Relaxed surfaces of SrBa3Re2Hf2O12 (Pn-3m)

Miller indices refer to the conventional cell with roughly a = 8.1 Å. A slab's termination, or an adsorbate's site, needn't be the most stable one. Unless it was free, the lattice is the bulk crystal's, which may come from another functional.

A (100) slab (12 Ba, 8 Hf, 48 O, 8 Re and 4 Sr atoms), relaxed in r2SCAN with the first 40 atoms held:
80
Lattice="8.194 0 0 0 8.194 0 0 0 30.169" pbc="T T F"
O 0.015 0.015 11.992
O 4.082 0.015 12.048
Sr 2.049 2.049 12.02
Ba 6.146 2.049 12.02
O 0.015 4.082 12.048
O 4.082 4.082 11.992
Ba 2.049 6.146 12.02
Ba 6.146 6.146 12.02
O 2.074 0.017 14.048
O 4.08 2.023 14.048
O 0.017 2.074 14.048
O 2.023 4.08 14.048
Hf 0 0 14.066
Re 4.097 0 14.066
Re 0 4.097 14.066
Hf 4.097 4.097 14.066
O 6.171 4.114 14.084
O 8.177 6.12 14.084
O 4.114 6.171 14.084
O 6.12 8.177 14.084
Ba 2.049 2.049 16.112
Ba 6.146 2.049 16.112
O 4.112 4.112 16.14
O 8.179 4.112 16.085
Ba 2.049 6.146 16.112
Sr 6.146 6.146 16.112
O 4.112 8.179 16.085
O 8.179 8.179 16.14
O 6.12 4.114 18.14
O 4.114 6.12 18.14
O 8.177 6.171 18.14
O 6.171 8.177 18.14
Re 0 0 18.158
O 2.023 0.017 18.177
Hf 4.097 0 18.158
O 0.017 2.023 18.177
O 4.08 2.074 18.177
Hf 0 4.097 18.158
O 2.074 4.08 18.177
Re 4.097 4.097 18.158
O 4.132 4.132 7.931
O 8.176 4.115 7.889
O 4.115 8.176 7.889
O 8.159 8.159 7.931
Ba 2.049 2.049 8.013
Ba 6.146 2.049 7.989
Ba 2.049 6.146 7.989
Sr 6.146 6.146 8.238
Re -0.001 -0.001 9.928
O 2.021 0.021 9.943
Hf 4.09 0.007 9.923
O 0.021 2.021 9.943
O 4.076 2.076 9.943
Hf 0.007 4.09 9.923
O 2.076 4.076 9.943
Re 4.098 4.098 9.928
O 6.124 4.112 9.939
O 4.112 6.124 9.939
O 8.179 6.167 9.939
O 6.167 8.179 9.939
O 0.009 0.009 20.191
O 4.081 0.016 20.242
O 0.016 4.081 20.242
O 4.088 4.088 20.191
Ba 6.146 2.049 20.281
Ba 2.049 6.146 20.281
Ba 6.146 6.146 20.287
Sr 2.049 2.049 20.381
Re 8.192 4.099 22.145
Re 4.099 8.192 22.145
Hf 0.008 0.008 22.155
O 2.076 0.029 22.168
O 6.119 0.006 22.216
O 4.068 2.021 22.168
O 0.029 2.076 22.168
O 2.021 4.068 22.168
Hf 4.089 4.089 22.155
O 6.172 4.091 22.216
O 0.006 6.119 22.216
O 4.091 6.172 22.216

A (310) slab (24 Ba, 16 Hf, 96 O, 16 Re and 8 Sr atoms, net moment 0.1 μB), relaxed in r2SCAN with the first 58 atoms held:
160
Lattice="8.194 0 0 0 25.9088 0 0 0 26.1704" pbc="T T F"
Re 0 2.586 11.161
O 2.023 2.575 11.184
Hf 4.097 2.586 11.161
Sr 2.049 9.063 11.161
Ba 6.146 9.063 11.161
Re 0 15.54 11.161
Hf 4.097 15.54 11.161
O 6.171 15.529 11.184
Ba 2.049 22.017 11.161
Sr 6.146 22.017 11.161
O 4.08 0.623 11.834
O 0.017 0.672 11.817
O 0.015 7.142 11.83
O 4.082 7.125 11.777
O 4.114 13.578 11.834
O 8.177 13.627 11.817
O 4.112 20.079 11.777
O 8.179 20.097 11.83
O 2.074 11.631 12.444
O 6.12 24.585 12.444
Ba 2.049 5.176 12.455
Ba 6.146 5.176 12.455
Hf 0 11.653 12.455
Re 4.097 11.653 12.455
O 6.12 11.675 12.467
Ba 2.049 18.13 12.455
Ba 6.146 18.13 12.455
Hf 0 24.607 12.455
O 2.074 24.629 12.467
Re 4.097 24.607 12.455
O 0.015 3.209 13.081
O 4.082 3.226 13.134
O 0.017 9.679 13.093
O 4.08 9.728 13.077
O 4.112 16.181 13.134
O 8.179 16.163 13.081
O 8.177 22.633 13.093
O 4.114 22.682 13.077
Sr 2.049 1.288 13.75
Ba 6.146 1.288 13.75
Re 0 7.766 13.75
O 2.023 7.776 13.727
Hf 4.097 7.766 13.75
Ba 2.049 14.243 13.75
Sr 6.146 14.243 13.75
Re 0 20.72 13.75
Hf 4.097 20.72 13.75
O 6.171 20.731 13.727
O 6.171 7.755 13.772
O 2.023 20.709 13.772
O 4.114 5.803 14.422
O 8.177 5.852 14.406
O 4.112 12.305 14.366
O 8.179 12.322 14.418
O 0.017 18.807 14.406
O 4.08 18.758 14.422
O 0.015 25.277 14.418
O 4.082 25.259 14.366
O 8.155 24.828 7.715
O 4.058 12.102 8.132
O 4.076 25.135 8.13
O 4.167 5.541 8.217
O 4.022 18.469 8.2
O 8.068 7.938 8.271
Ba 2.124 3.863 8.681
O 6.24 10.13 8.749
Hf 4.181 10.307 8.715
Ba 6.056 16.76 8.69
O 6.209 23.244 8.747
O 1.953 23.251 8.713
Hf 4.116 23.334 8.721
Re 8.187 23.347 8.663
O 1.914 10.052 8.782
Sr 6.039 3.94 8.947
Re 0.067 9.698 8.858
Sr 2.15 16.835 8.952
O 8.166 2.052 9.231
O 4.138 2.264 9.16
O 0.039 14.932 9.24
O 4.046 15.204 9.174
O 4.05 8.276 9.338
O 4.114 21.233 9.301
O 8.146 21.425 9.328
Ba 2.046 0.125 9.546
Ba 6.142 0.17 9.458
Ba 2.071 12.989 9.648
Ba 6.193 12.958 9.692
O 2.037 6.46 9.839
Re 4.092 6.466 9.792
O 2.022 19.33 9.829
O 6.137 19.333 9.822
Re 4.084 19.413 9.766
O 6.143 6.408 9.889
Hf 0.003 6.621 9.902
Hf 8.172 19.551 9.965
O 8.185 4.578 10.308
O 8.174 11.093 10.386
O 0.01 17.471 10.371
O 8.171 23.79 10.541
O 4.065 10.867 10.606
O 4.117 23.819 10.617
O 4.087 4.643 10.682
O 4.081 17.591 10.679
O 6.171 2.649 11.134
O 2.025 15.579 11.16
Ba 1.955 23.374 14.937
Ba 6.198 23.372 14.939
Ba 1.924 10.408 14.974
Ba 6.252 10.42 14.963
Hf 0.024 3.879 15.051
O 2.101 3.871 15.095
Re 4.12 3.913 15.135
O 6.141 3.882 15.085
O 6.095 16.814 15.079
Hf 8.17 16.846 15.059
O 2.06 16.863 15.076
Re 4.082 16.857 15.113
O 0.076 1.888 15.536
O 8.181 8.52 15.594
O 8.155 14.871 15.585
O 0.045 21.285 15.713
O 4.081 21.154 15.823
O 4.108 1.945 15.941
O 4.109 8.255 15.888
O 4.092 14.912 15.904
Hf 4.093 12.913 16.234
Sr 2.111 19.37 16.192
O 2.078 0.069 16.303
O 6.162 0.076 16.289
O 2.061 13.024 16.341
O 6.125 13.037 16.314
Hf 4.112 25.809 16.277
Re 0.019 0.067 16.384
Sr 6.268 6.35 16.445
Re 8.189 12.99 16.422
Ba 6.05 19.394 16.467
Ba 2.006 6.384 16.589
O 4.012 17.598 16.947
O 8.187 4.34 17.021
O 4.198 4.627 16.976
O 8.185 11.098 16.959
O 8.184 17.38 17.028
O 0.053 24.059 16.961
Re 4.082 9.534 17.307
Re 3.991 22.536 17.294
O 2.18 9.175 17.437
O 5.989 9.225 17.418
O 6.096 22.147 17.384
O 2.153 22.175 17.427
Hf 8.141 9.083 17.482
Hf 8.09 22.225 17.458
Ba 1.929 2.587 17.56
Ba 6.278 2.629 17.577
Ba 1.894 15.63 17.574
Ba 6.296 15.564 17.566
O 4.077 11.297 17.672
O 4.237 24.332 17.757
O 8.079 7.256 18.026
O 0.014 1.013 18.057
O 8.19 13.969 18.083

A (210) slab (18 Ba, 12 Hf, 72 O, 12 Re and 6 Sr atoms), relaxed in r2SCAN with the first 40 atoms held:
120
Lattice="8.194 0 0 0 18.3182 0 0 0 25.9275" pbc="T T F"
O 8.177 0.019 11.594
Ba 2.049 4.567 11.589
Ba 6.146 4.567 11.589
O 8.177 9.115 11.584
O 4.114 9.162 11.561
Sr 2.049 13.726 11.589
Ba 6.146 13.726 11.589
O 4.114 18.291 11.617
O 4.112 2.733 12.536
O 8.179 2.708 12.486
Re 0 7.314 12.504
O 2.023 7.307 12.528
Hf 4.097 7.314 12.504
O 6.171 7.321 12.48
O 0.015 11.92 12.522
O 4.082 11.895 12.473
O 2.074 16.45 12.496
Hf 0 16.473 12.504
Re 4.097 16.473 12.504
O 6.12 16.497 12.513
Ba 2.049 0.902 13.42
Sr 6.146 0.902 13.42
O 0.017 5.513 13.424
O 4.08 5.466 13.447
Ba 2.049 10.061 13.42
Ba 6.146 10.061 13.42
O 0.017 14.609 13.415
O 4.08 14.655 13.392
Hf 0 3.649 14.335
Re 4.097 3.649 14.335
O 6.12 3.625 14.326
O 2.074 3.672 14.343
O 0.015 8.202 14.317
Re 0 12.808 14.335
O 2.023 12.815 14.311
Hf 4.097 12.808 14.335
O 4.112 17.389 14.303
O 4.082 8.227 14.366
O 6.171 12.8 14.359
O 8.179 17.413 14.353
O 4.086 6.213 7.087
O 0.108 15.484 7.204
Ba 6.023 2.722 8.115
Ba 6.191 11.746 8.102
Ba 1.945 11.947 8.136
O 4.146 16.488 8.156
O 8.067 7.432 8.254
Sr 2.098 2.772 8.386
Re 4.065 5.512 8.644
Re 8.163 14.669 8.707
O 0.043 0.952 8.827
O 4.013 1.217 8.757
O 2.058 5.372 8.757
O 6.067 5.377 8.816
O 0.026 10.372 8.753
O 6.215 14.494 8.8
Hf 8.142 5.671 8.928
O 4.202 10.012 8.862
O 2.028 14.536 8.897
Hf 4.077 14.775 8.958
Ba 2.101 8.294 9.524
Ba 2.045 17.469 9.489
O 8.189 3.58 9.587
O 4.122 12.707 9.575
Ba 6.187 17.436 9.558
Sr 6.174 8.309 9.752
O 4.032 3.763 9.888
O 0.039 12.926 9.919
O 6.162 1.815 10.624
Re 8.184 1.795 10.629
O 4.118 6.345 10.618
Re 4.118 10.942 10.62
O 6.141 10.949 10.63
O 2.1 11.007 10.631
O 0.041 15.458 10.649
O 2.01 1.835 10.67
Hf 4.097 1.811 10.697
Hf 0.024 10.991 10.684
O 8.183 6.29 10.764
O 4.089 15.425 10.778
O 4.132 1.816 15.109
Ba 6.145 6.528 15.122
Sr 2.08 6.626 15.068
O 8.183 10.979 15.118
Ba 2.038 15.689 15.129
Ba 6.154 15.705 15.132
O 8.178 1.806 15.208
O 4.105 10.971 15.192
O 2.043 0.023 16.112
O 6.162 0.03 16.069
O 2.049 9.164 16.143
O 6.133 9.197 16.084
Re 8.191 0.056 16.188
O 4.084 4.568 16.171
Re 4.099 9.233 16.19
O 8.188 13.695 16.188
Hf 4.105 0.154 16.323
O 8.173 4.426 16.4
Hf 8.179 9.328 16.368
O 4.143 13.476 16.452
O 4.07 7.388 16.969
Sr 6.058 11.71 17.021
O -0.001 16.513 17.003
Ba 6.229 2.591 17.246
Ba 1.955 2.582 17.259
Ba 2.15 11.731 17.326
Re 0.01 5.825 17.647
Hf 4.093 5.698 17.712
Hf 8.187 14.809 17.744
Re 4.114 14.9 17.681
O 4.127 16.661 17.708
O 8.189 1.095 17.798
O 4.096 1.374 17.812
O 6.195 5.539 17.848
O 1.963 5.557 17.803
O 8.167 7.578 17.797
O 4.182 10.327 17.759
O 8.1 10.622 17.786
O 2.136 14.629 17.864
O 6.1 14.609 17.877

A (110) slab (12 Ba, 8 Hf, 48 O, 8 Re and 4 Sr atoms, net moment 0.1 μB), relaxed in r2SCAN with the first 32 atoms held:
80
Lattice="8.194 0 0 0 11.5815 0 0 0 27.3782" pbc="T T F"
Ba 2.049 2.889 12.248
Ba 6.146 2.889 12.248
Re 0 5.784 12.248
Hf 4.097 5.784 12.248
O 6.171 5.783 12.223
Ba 2.049 8.68 12.248
Ba 6.146 8.68 12.248
Re 0 11.575 12.248
O 2.023 11.574 12.223
Hf 4.097 11.575 12.248
O 2.023 5.785 12.273
O 6.171 11.576 12.273
O 4.112 1.448 13.727
O 8.179 1.409 13.687
O 4.08 4.329 13.727
O 0.017 4.366 13.691
O 0.015 7.2 13.687
O 4.082 7.239 13.727
O 4.114 10.12 13.727
O 8.177 10.157 13.691
Hf 0 2.885 15.144
O 2.074 2.911 15.145
Re 4.097 2.885 15.144
O 6.12 2.86 15.143
Sr 2.049 5.781 15.144
Ba 6.146 5.781 15.144
Hf 0 8.676 15.144
O 2.074 8.651 15.143
Re 4.097 8.676 15.144
O 6.12 8.701 15.145
Ba 2.049 11.572 15.144
Sr 6.146 11.572 15.144
O 4.011 1.384 8.242
O 4.175 4.253 8.219
O 4.183 7.175 8.242
O 4.019 10.043 8.218
O 8.05 4.686 8.322
O 0.144 10.476 8.321
Ba 2.09 5.772 9.171
Ba 6.104 11.562 9.17
Sr 2.136 0 9.322
Re 4.083 2.848 9.262
O 2.061 2.855 9.338
Sr 6.059 5.792 9.323
Re 4.111 8.639 9.262
O 6.134 8.646 9.338
O 6.095 2.761 9.391
Hf 8.161 3.105 9.401
O 2.099 8.552 9.391
Hf 0.033 8.896 9.401
O 0.035 1.298 10.677
O 8.159 7.088 10.677
O 4.062 1.541 10.849
O 4.105 4.297 10.811
O 4.132 7.331 10.85
O 4.089 10.088 10.811
O 8.183 4.208 10.996
O 0.011 10 10.996
O 4.139 1.428 16.56
O 8.173 1.367 16.564
O 0.017 4.396 16.565
O 0.021 7.157 16.56
O 4.056 7.222 16.56
O 8.176 10.19 16.564
O 4.074 4.232 16.679
O 4.121 10.027 16.675
Hf 4.11 0.028 17.886
Hf 4.085 5.822 17.887
Ba 1.833 2.886 18.049
Ba 6.358 2.866 18.047
Ba 1.837 8.647 18.049
O 2.069 5.748 18.068
O 6.109 5.754 18.074
Ba 6.36 8.668 18.051
O 2.086 11.544 18.08
O 6.125 11.538 18.079
Re 8.191 5.751 18.3
Re 0.003 11.539 18.301
O 8.19 5.785 19.993
O 0.006 11.558 19.994

A (110) slab (12 Ba, 8 Hf, 48 O, 8 Re and 4 Sr atoms), relaxed in r2SCAN with the first 32 atoms held:
80
Lattice="8.194 0 0 0 11.5815 0 0 0 27.3782" pbc="T T F"
Ba 2.049 2.889 12.248
Ba 6.146 2.889 12.248
Re 0 5.784 12.248
Hf 4.097 5.784 12.248
O 6.171 5.783 12.223
Ba 2.049 8.68 12.248
Ba 6.146 8.68 12.248
Re 0 11.575 12.248
O 2.023 11.574 12.223
Hf 4.097 11.575 12.248
O 2.023 5.785 12.273
O 6.171 11.576 12.273
O 4.112 1.448 13.727
O 8.179 1.409 13.687
O 4.08 4.329 13.727
O 0.017 4.366 13.691
O 0.015 7.2 13.687
O 4.082 7.239 13.727
O 4.114 10.12 13.727
O 8.177 10.157 13.691
Hf 0 2.885 15.144
O 2.074 2.911 15.145
Re 4.097 2.885 15.144
O 6.12 2.86 15.143
Sr 2.049 5.781 15.144
Ba 6.146 5.781 15.144
Hf 0 8.676 15.144
O 2.074 8.651 15.143
Re 4.097 8.676 15.144
O 6.12 8.701 15.145
Ba 2.049 11.572 15.144
Sr 6.146 11.572 15.144
O 4.01 1.389 8.24
O 4.175 4.258 8.22
O 4.184 7.179 8.24
O 4.019 10.048 8.219
O 8.05 4.689 8.324
O 0.144 10.48 8.324
Ba 2.093 5.774 9.166
Ba 6.101 11.564 9.166
Sr 2.14 0.002 9.316
O 2.058 2.857 9.339
Re 4.083 2.851 9.263
Sr 6.054 5.792 9.316
Re 4.111 8.641 9.263
O 6.136 8.648 9.339
O 6.097 2.764 9.393
Hf 8.161 3.107 9.402
O 2.097 8.555 9.393
Hf 0.033 8.898 9.402
O 0.034 1.299 10.683
O 8.16 7.09 10.683
O 4.104 4.296 10.814
O 4.09 10.087 10.814
O 4.062 1.539 10.851
O 4.132 7.33 10.851
O 8.183 4.209 10.999
O 0.011 10 10.999
O 8.17 1.362 16.569
O 4.136 1.453 16.595
O 4.059 4.318 16.598
O 0.022 4.402 16.578
O 0.024 7.153 16.569
O 4.057 7.244 16.594
O 4.136 10.109 16.598
O 8.172 10.193 16.578
Hf 4.082 5.784 17.899
Hf 4.112 11.574 17.899
Ba 1.832 2.894 18.049
Ba 6.361 2.876 18.049
Ba 1.833 8.667 18.049
Ba 6.361 8.684 18.049
O 2.076 5.779 18.138
O 6.098 5.78 18.122
O 2.096 11.571 18.122
O 6.117 11.57 18.139
Re 8.19 5.781 18.319
Re 0.004 11.572 18.32
O 0.018 -0.001 20.012
O 8.176 5.79 20.012
